Relaxed structures: Fd-3m TiW(100) [bcc (100)] on I41/amd HfSiO4(110)

4 cells of TiW(100) on 3 of HfSiO4(110), with [01-1] along [1-10]; the film is strained by +3.4% and −0.3% in the plane and −2.0% along its normal. The learned potential PET-MAD placed the film on the substrate, for up to three pairs of terminations. DFT then relaxed up to 6 Å on each side of the interface, with the rest of the substrate held and the rest of the film rigid, and the same atoms of each slab alone.

The interface (24 Hf, 96 O, 24 Si, 32 Ti and 32 W atoms), relaxed in r2SCAN+rVV10:
208
Lattice="-7.7998 5.0152 0 -0.9373 -10.0304 0 0 0 44.8" pbc="T T F"
O -2.282 -8.952 7.099
O -1.862 -6.105 7.084
O -4.569 -3.937 7.099
O -4.15 -1.09 7.084
O -6.857 1.078 7.099
O -6.438 3.926 7.084
Si -2.08 -7.524 7.881
Si -4.368 -2.509 7.881
Si -6.655 2.507 7.881
Hf -5.983 -5.017 8.142
Hf -0.47 -5.017 8.142
Hf -2.758 -0.002 8.142
O -3.43 -7.818 8.833
O -5.717 -2.802 8.833
O -8.005 2.213 8.833
O -0.745 -7.216 8.851
O -3.033 -2.201 8.851
O -5.32 2.815 8.851
O -4.552 -5.437 9.537
O -7.42 -4.588 9.527
O -1.907 -4.588 9.527
O -6.839 -0.422 9.537
O -1.327 -0.422 9.537
O -4.195 0.427 9.527
Hf -7.125 -2.506 10.349
Hf -1.613 -2.506 10.349
Hf -3.9 2.509 10.349
Si -3.226 -5.014 10.382
Si -5.513 0.001 10.382
Si -0.001 0.001 10.382
O -1.069 -8.669 11.238
O -3.089 -6.378 11.233
O -3.356 -3.654 11.238
O -5.377 -1.362 11.233
O -5.644 1.361 11.238
O -7.664 3.653 11.233
O -5.844 -6.38 11.829
O -6.117 -3.652 11.826
O -0.605 -3.652 11.826
O -8.132 -1.365 11.829
O -2.619 -1.365 11.829
O -2.892 1.363 11.826
Hf -2.081 -7.523 12.691
Si -5.981 -5.015 12.691
Si -0.469 -5.015 12.691
Hf -4.369 -2.508 12.691
Si -2.756 0 12.691
Hf -6.656 2.508 12.691
O -7.285 -5.457 13.549
O -1.773 -5.457 13.549
O -4.677 -4.574 13.549
O -4.06 -0.442 13.549
O -6.964 0.442 13.549
O -1.452 0.442 13.549
O -3.533 -7.081 14.152
O -8.429 -2.949 14.152
O -2.916 -2.949 14.152
O -5.821 -2.066 14.152
O -0.308 -2.066 14.152
O -5.204 2.066 14.152
Hf -3.225 -5.015 15.01
Si -7.125 -2.508 15.01
Si -1.612 -2.508 15.01
Hf -5.512 0 15.01
Hf 0 0 15.01
Si -3.9 2.508 15.01
O -4.976 -6.153 15.868
O -6.985 -3.877 15.868
O -1.473 -3.877 15.868
O -7.264 -1.138 15.868
O -1.752 -1.138 15.868
O -3.761 1.138 15.868
O -1.942 -8.893 16.47
O -2.22 -6.153 16.47
O -4.229 -3.877 16.47
O -4.508 -1.138 16.47
O -6.517 1.138 16.47
O -6.795 3.877 16.47
Si -2.081 -7.523 17.328
Hf -5.981 -5.015 17.328
Hf -0.469 -5.015 17.328
Si -4.369 -2.508 17.328
Hf -2.756 0 17.328
Si -6.656 2.508 17.328
O -3.385 -7.965 18.186
O -0.777 -7.081 18.186
O -5.673 -2.949 18.186
O -3.064 -2.066 18.186
O -7.96 2.066 18.186
O -5.352 2.949 18.186
O -4.529 -5.457 18.788
O -7.433 -4.574 18.788
O -1.921 -4.574 18.788
O -6.816 -0.442 18.788
O -1.304 -0.442 18.788
O -4.208 0.442 18.788
Si -3.225 -5.015 19.646
Hf -7.125 -2.508 19.646
Hf -1.612 -2.508 19.646
Si -5.512 0 19.646
Si 0 0 19.646
Hf -3.9 2.508 19.646
O -1.077 -8.664 20.503
O -3.076 -6.383 20.503
O -3.381 -3.65 20.503
O -5.372 -1.374 20.496
O -5.654 1.367 20.507
O -7.651 3.655 20.517
O -5.836 -6.38 21.13
O -6.15 -3.652 21.129
O -0.626 -3.641 21.119
O -8.119 -1.359 21.123
O -2.595 -1.375 21.099
O -2.898 1.358 21.107
Hf -2.057 -7.522 21.968
Si -5.997 -5.017 21.994
Si -0.474 -5.005 21.983
Hf -4.391 -2.512 21.97
Si -2.747 -0.013 21.959
Hf -6.651 2.504 21.979
O -4.041 -0.502 22.8
O -1.47 0.442 22.846
O -6.972 0.481 22.825
O -7.257 -5.486 22.894
O -1.756 -5.467 22.861
O -4.716 -4.543 22.861
O -3.505 -7.069 23.378
O -2.928 -2.999 23.398
O -8.425 -2.952 23.471
O -0.283 -2.105 23.492
O -5.85 -2.009 23.451
O -5.197 2.04 23.456
Hf -5.476 0.013 24.235
Hf -3.272 -5.045 24.282
Si -1.633 -2.564 24.265
Si -7.165 -2.395 24.345
Hf -0.02 0 24.282
Si -3.826 2.421 24.258
O -3.581 0.993 24.965
O -4.953 -6.206 25.062
O -7.358 -0.96 25.115
O -1.569 -3.952 25.168
O -1.839 -1.219 25.155
O -6.871 -3.7 25.264
Ti -1.01 -5.555 26.609
Ti -2.5 0.292 26.57
Ti -5.456 -3.314 26.799
Ti -6.546 3.051 26.903
W -8.322 -4.03 26.974
W -1.943 -2.625 27.05
W -4.442 -6.352 27.087
W -6.02 -0.368 27.054
W -2.457 -7.674 28.289
Ti -3.223 -4.524 28.279
W -3.953 -1.43 28.343
Ti -4.647 1.649 28.267
Ti -0.749 -0.808 28.442
W -7.849 1.119 28.416
W -6.323 -5.218 28.48
Ti -7.179 -2.085 28.473
Ti -4.352 -6.471 29.923
W -1.27 -5.802 29.931
Ti -8.347 -3.958 29.944
Ti -2.008 -2.657 29.89
Ti -5.881 -0.161 29.921
W -2.728 0.465 29.898
W -5.127 -3.306 29.953
W -6.606 2.934 29.957
Ti -2.446 -7.705 31.502
Ti -6.344 -5.194 31.543
W -3.187 -4.556 31.519
W -7.101 -2.057 31.531
Ti -3.928 -1.412 31.503
W -0.791 -0.796 31.535
Ti -7.851 1.076 31.527
W -4.666 1.696 31.518
W -4.401 -6.441 33.06
Ti -1.245 -5.813 33.056
W -8.301 -3.933 33.06
Ti -5.145 -3.305 33.056
W -1.982 -2.679 33.06
W -5.882 -0.172 33.06
Ti -2.727 0.456 33.056
Ti -6.627 2.964 33.056
W -2.454 -7.695 34.6
W -6.354 -5.188 34.6
Ti -3.197 -4.561 34.64
Ti -7.097 -2.053 34.64
W -3.935 -1.426 34.6
Ti -0.778 -0.799 34.64
W -7.835 1.081 34.6
Ti -4.678 1.708 34.64
Ti -4.407 -6.442 36.21
W -1.243 -5.815 36.194
Ti -8.306 -3.934 36.21
W -5.143 -3.307 36.194
Ti -1.988 -2.681 36.21
Ti -5.888 -0.173 36.21
W -2.725 0.454 36.194
W -6.625 2.962 36.194
W -3.189 -4.566 37.5
W -7.089 -2.059 37.5
W -0.771 -0.805 37.5
W -4.671 1.703 37.5
Ti -2.459 -7.684 37.74
Ti -6.359 -5.176 37.74
Ti -3.941 -1.415 37.74
Ti -7.841 1.093 37.74

The strained slab of Fd-3m TiW(100) [bcc (100)] alone (32 Ti and 32 W atoms), relaxed in r2SCAN+rVV10:
64
Lattice="-7.7998 5.0152 0 -0.9373 -10.0304 0 0 0 24" pbc="T T F"
Ti -1.208 -5.918 6.588
Ti -5.107 -3.41 6.587
Ti -2.689 0.351 6.587
Ti -6.589 2.859 6.588
W -4.364 -6.544 6.846
W -8.265 -4.036 6.846
W -1.946 -2.782 6.847
W -5.846 -0.274 6.846
Ti -3.156 -4.663 8.045
Ti -7.056 -2.155 8.045
Ti -0.738 -0.901 8.045
Ti -4.638 1.607 8.045
W -2.416 -7.798 8.104
W -6.316 -5.289 8.103
W -3.897 -1.528 8.103
W -7.797 0.979 8.103
Ti -4.366 -6.543 9.623
Ti -8.266 -4.035 9.623
Ti -1.948 -2.782 9.623
Ti -5.848 -0.274 9.623
W -1.206 -5.916 9.654
W -5.106 -3.408 9.653
W -2.688 0.353 9.654
W -6.587 2.861 9.654
Ti -2.415 -7.797 11.243
Ti -6.315 -5.29 11.243
W -3.156 -4.663 11.237
W -7.056 -2.155 11.237
Ti -3.896 -1.529 11.242
W -0.738 -0.901 11.237
Ti -7.796 0.979 11.243
W -4.637 1.607 11.237
W -4.364 -6.544 12.773
Ti -1.208 -5.916 12.769
W -8.264 -4.036 12.773
Ti -5.108 -3.409 12.769
W -1.945 -2.783 12.773
W -5.845 -0.275 12.773
Ti -2.69 0.353 12.769
Ti -6.59 2.86 12.769
W -2.417 -7.798 14.312
W -6.316 -5.291 14.312
W -3.898 -1.529 14.312
W -7.798 0.978 14.312
Ti -3.16 -4.664 14.353
Ti -7.06 -2.156 14.353
Ti -0.741 -0.902 14.353
Ti -4.641 1.605 14.353
Ti -4.37 -6.545 15.923
W -1.206 -5.918 15.907
Ti -8.269 -4.038 15.923
W -5.106 -3.411 15.907
Ti -1.951 -2.784 15.923
Ti -5.851 -0.276 15.923
W -2.688 0.351 15.907
W -6.588 2.859 15.907
W -3.152 -4.67 17.213
W -7.052 -2.162 17.213
W -0.734 -0.908 17.213
W -4.634 1.599 17.213
Ti -2.422 -7.787 17.453
Ti -6.322 -5.279 17.453
Ti -3.904 -1.518 17.453
Ti -7.803 0.99 17.453
